Relaxed crystal structures

Tb4CO3 (P2/c), relaxed in r2SCAN:
{"group": "P2/c", "cell": {"a": 5.988, "b": 6.934, "c": 6, "beta": 109.37}, "sites": [["Tb", "4g", 0.2458, 0.1209, 0.0001], ["Tb", "4g", 0.2467, 0.3706, 0.4951], ["C", "2e", 0, 0.1308, 0.25], ["O", "2e", 0, 0.621, 0.25], ["O", "2f", 0.5, 0.3796, 0.25], ["O", "2f", 0.5, 0.8672, 0.25]]}

Re2OsC (P-6m2), relaxed in r2SCAN:
{"group": "P-6m2", "cell": {"a": 2.824, "c": 7.043}, "sites": [["C", "1a", 0, 0, 0], ["Os", "1b", 0, 0, 0.5], ["Re", "2h", "1/3", "2/3", 0.1969]]}

Re2OsC (P-6m2), relaxed in PBEsol:
{"group": "P-6m2", "cell": {"a": 2.813, "c": 7.028}, "sites": [["C", "1a", 0, 0, 0], ["Os", "1b", 0, 0, 0.5], ["Re", "2h", "1/3", "2/3", 0.1967]]}

BeB6C (C2/m), relaxed in r2SCAN:
{"group": "C2/m", "cell": {"a": 9.821, "b": 5.559, "c": 5.23, "beta": 127.63}, "sites": [["Be", "4g", 0, 0.1748, 0], ["C", "4i", 0.1224, 0, 0.3515], ["B", "8j", 0.0643, 0.2377, 0.4347], ["B", "4i", 0.3046, 0, 0.4232], ["B", "8j", 0.3326, 0.1616, 0.1592], ["B", "4i", 0.4941, 0, 0.1666]]}

WRe2C (P3m1), relaxed in r2SCAN:
{"group": "P3m1", "cell": {"a": 2.84, "c": 7.249}, "sites": [["C", "1a", 0, 0, 0], ["Re", "1a", 0, 0, 0.5152], ["W", "1b", "1/3", "2/3", 0.1993], ["Re", "1b", "1/3", "2/3", 0.8112]]}

WRe8C (P-6m2), relaxed in r2SCAN:
{"group": "P-6m2", "cell": {"a": 2.789, "c": 20.665}, "sites": [["C", "1a", 0, 0, 0], ["Re", "2h", "1/3", "2/3", 0.0679], ["Re", "2g", 0, 0, 0.1729], ["Re", "2h", "1/3", "2/3", 0.2818], ["Re", "2g", 0, 0, 0.3863], ["W", "1d", "1/3", "2/3", 0.5]]}

Re9C (P-6m2), relaxed in r2SCAN:
{"group": "P-6m2", "cell": {"a": 2.785, "c": 20.481}, "sites": [["C", "1a", 0, 0, 0], ["Re", "2h", "1/3", "2/3", 0.0685], ["Re", "2g", 0, 0, 0.175], ["Re", "2h", "1/3", "2/3", 0.2836], ["Re", "2g", 0, 0, 0.3915], ["Re", "1d", "1/3", "2/3", 0.5]]}

Re8BC (P-6m2), relaxed in r2SCAN:
{"group": "P-6m2", "cell": {"a": 2.815, "c": 18.859}, "sites": [["C", "1a", 0, 0, 0], ["Re", "2h", "1/3", "2/3", 0.0742], ["Re", "2g", 0, 0, 0.189], ["Re", "2h", "1/3", "2/3", 0.3061], ["Re", "2g", 0, 0, 0.4214], ["B", "1d", "1/3", "2/3", 0.5]]}

W5B4C (P-4m2), relaxed in r2SCAN:
{"group": "P-4m2", "cell": {"a": 3.105, "c": 10.807}, "sites": [["W", "1a", 0, 0, 0], ["C", "1b", 0.5, 0.5, 0], ["W", "2f", 0.5, 0.5, 0.1921], ["W", "2g", 0, 0.5, 0.4189], ["B", "2e", 0, 0, 0.2539], ["B", "2g", 0, 0.5, 0.6488]]}

Tc8BC (P-6m2), relaxed in PBEsol:
{"group": "P-6m2", "cell": {"a": 2.782, "c": 18.522}, "sites": [["C", "1a", 0, 0, 0], ["Tc", "2h", "1/3", "2/3", 0.0742], ["Tc", "2g", 0, 0, 0.1896], ["Tc", "2h", "1/3", "2/3", 0.3057], ["Tc", "2g", 0, 0, 0.4208], ["B", "1d", "1/3", "2/3", 0.5]]}

WRe8C (P3m1), relaxed in r2SCAN:
{"group": "P3m1", "cell": {"a": 2.792, "c": 20.59}, "sites": [["C", "1a", 0, 0, 0], ["W", "1b", "1/3", "2/3", 0.0707], ["Re", "1a", 0, 0, 0.1841], ["Re", "1b", "1/3", "2/3", 0.2881], ["Re", "1a", 0, 0, 0.3985], ["Re", "1b", "1/3", "2/3", 0.5037], ["Re", "1a", 0, 0, 0.6131], ["Re", "1b", "1/3", "2/3", 0.7191], ["Re", "1a", 0, 0, 0.8271], ["Re", "1b", "1/3", "2/3", 0.9333]]}

WRe8C (Pmn21), relaxed in r2SCAN:
{"group": "Pmn2_1", "cell": {"a": 2.792, "b": 20.578, "c": 4.835}, "sites": [["C", "2a", 0, 0.0011, 0], ["W", "2a", 0, 0.0695, 0.3325], ["Re", "2a", 0, 0.9322, 0.335], ["Re", "2a", 0, 0.1772, -0.0008], ["Re", "2a", 0, 0.8199, 0.0016], ["Re", "2a", 0, 0.2843, 0.3332], ["Re", "2a", 0, 0.7157, 0.333], ["Re", "2a", 0, 0.3928, -0.0001], ["Re", "2a", 0, 0.6072, -0.0002], ["Re", "2a", 0, 0.5003, 0.3329]]}

WRe8C (P3m1), relaxed in r2SCAN:
{"group": "P3m1", "cell": {"a": 2.788, "c": 41.253}, "sites": [["W", "1b", "1/3", "2/3", 0], ["C", "1a", 0, 0, 0.0348], ["W", "1b", "1/3", "2/3", 0.0696], ["Re", "1a", 0, 0, 0.1268], ["Re", "1b", "1/3", "2/3", 0.1784], ["Re", "1a", 0, 0, 0.2339], ["Re", "1b", "1/3", "2/3", 0.2862], ["Re", "1a", 0, 0, 0.3412], ["Re", "1b", "1/3", "2/3", 0.3938], ["Re", "1a", 0, 0, 0.4484], ["Re", "1b", "1/3", "2/3", 0.5014], ["Re", "1a", 0, 0, 0.5556], ["Re", "1b", "1/3", "2/3", 0.609], ["Re", "1a", 0, 0, 0.6629], ["Re", "1b", "1/3", "2/3", 0.7166], ["Re", "1a", 0, 0, 0.7702], ["Re", "1b", "1/3", "2/3", 0.8241], ["Re", "1a", 0, 0, 0.8775], ["Re", "1b", "1/3", "2/3", 0.931], ["C", "1a", 0, 0, 0.9641]]}

WRe8C (R3m), relaxed in r2SCAN:
{"group": "R3m", "cell": {"a": 2.791, "c": 61.838}, "sites": [["Re", "3a", 0, 0, 0], ["Re", "3a", 0, 0, 0.3705], ["Re", "3a", 0, 0, 0.072], ["Re", "3a", 0, 0, 0.4416], ["Re", "3a", 0, 0, 0.144], ["Re", "3a", 0, 0, 0.5129], ["Re", "3a", 0, 0, 0.216], ["Re", "3a", 0, 0, 0.584], ["W", "3a", 0, 0, 0.2886], ["C", "3a", 0, 0, 0.645]]}
